Relaxed structures from a DFT study of the aqueous cleavage of the Si-O bond of Si(OH)3-OSiH3 (a cluster model of SiO2) by OH⁻; 4 further explicit waters

They can include metastable forms and fragments. Learned potentials proposed many of the starting structures.

The reactants' complex (15 H, 9 O and 2 Si atoms, charge -1, singlet), relaxed in B3LYP-D4 in a continuum of water:
26
pbc="F F F"
O 1.696 -1.08 -1.555
Si 0.718 -0.797 -0.264
O 1.64 -1.066 1.083
O 0.023 0.641 -0.259
O -0.412 -2.004 -0.339
Si -1.939 -2.383 0.119
O 0.066 -0.637 3.316
O -1.906 1.122 -2.03
O 1.507 2.716 -0.867
O 3.206 1.1 -2.252
O -1.394 1.176 1.89
H 2.269 -0.329 -1.847
H 1.159 -0.936 1.936
H 3.134 1.316 -3.194
H -2.007 -2.593 1.588
H -2.887 -1.3 -0.25
H -2.333 -3.634 -0.57
H -0.464 -1.436 3.46
H -2.618 0.507 -1.8
H -1.181 0.921 -1.369
H 0.923 1.942 -0.583
H 1.887 3.064 -0.047
H 2.655 1.782 -1.788
H -0.554 0.007 2.886
H -0.882 0.997 1.039
H -2.305 0.905 1.699

The products' complex (15 H, 9 O and 2 Si atoms, charge -1, singlet), relaxed in B3LYP-D4 in a continuum of water:
26
pbc="F F F"
O -0.64 -3.574 -0.847
Si -0.553 -2.049 -0.232
O 0.984 -1.523 -0.251
O -1.16 -2.239 1.27
O 1.377 1.003 -0.486
Si 2.849 1.666 -0.483
O -1.516 -1.025 -1.09
O -0.413 1.705 1.363
O -0.28 0.858 -2.496
O -0.407 -0.385 3.058
O -2.9 0.924 0.286
H -0.457 -3.686 -1.791
H 1.168 -0.52 -0.327
H -0.888 -1.571 1.958
H 3.925 0.665 -0.203
H 3.194 2.3 -1.793
H 2.989 2.736 0.553
H -1.072 -0.371 -1.705
H -1.293 1.518 0.965
H 0.253 1.467 0.655
H 0.198 0.545 -3.278
H 0.424 0.987 -1.783
H -0.348 0.425 2.477
H 0.499 -0.545 3.365
H -2.503 0.153 -0.184
H -3.431 0.537 0.998

An intermediate (15 H, 9 O and 2 Si atoms, charge -1, singlet), relaxed in B3LYP-D4 in a continuum of water:
26
pbc="F F F"
O 0.061 -2.388 0.032
Si 0.574 -0.824 0.68
O 1.227 -0.492 -0.837
O 1.507 -1.53 1.9
O 1.083 0.789 1.276
Si 2.079 1.255 2.481
O -1.048 -0.428 1.015
O -1.318 1.822 -2.358
O -1.096 -2.502 -2.373
O -0.019 2.924 -0.124
O -2.55 -0.371 -1.311
H -0.55 -2.86 0.614
H 1.66 0.372 -0.859
H 1.525 -2.496 1.857
H 3.474 0.77 2.301
H 2.118 2.742 2.479
H 1.608 0.822 3.824
H -1.127 0.436 1.445
H -1.813 1.032 -2.014
H -1.999 2.413 -2.711
H -0.459 -2.187 -3.032
H -0.603 -2.476 -1.503
H -0.474 2.533 -0.903
H 0.364 2.157 0.359
H -2.087 -0.392 -0.439
H -2.137 -1.12 -1.8
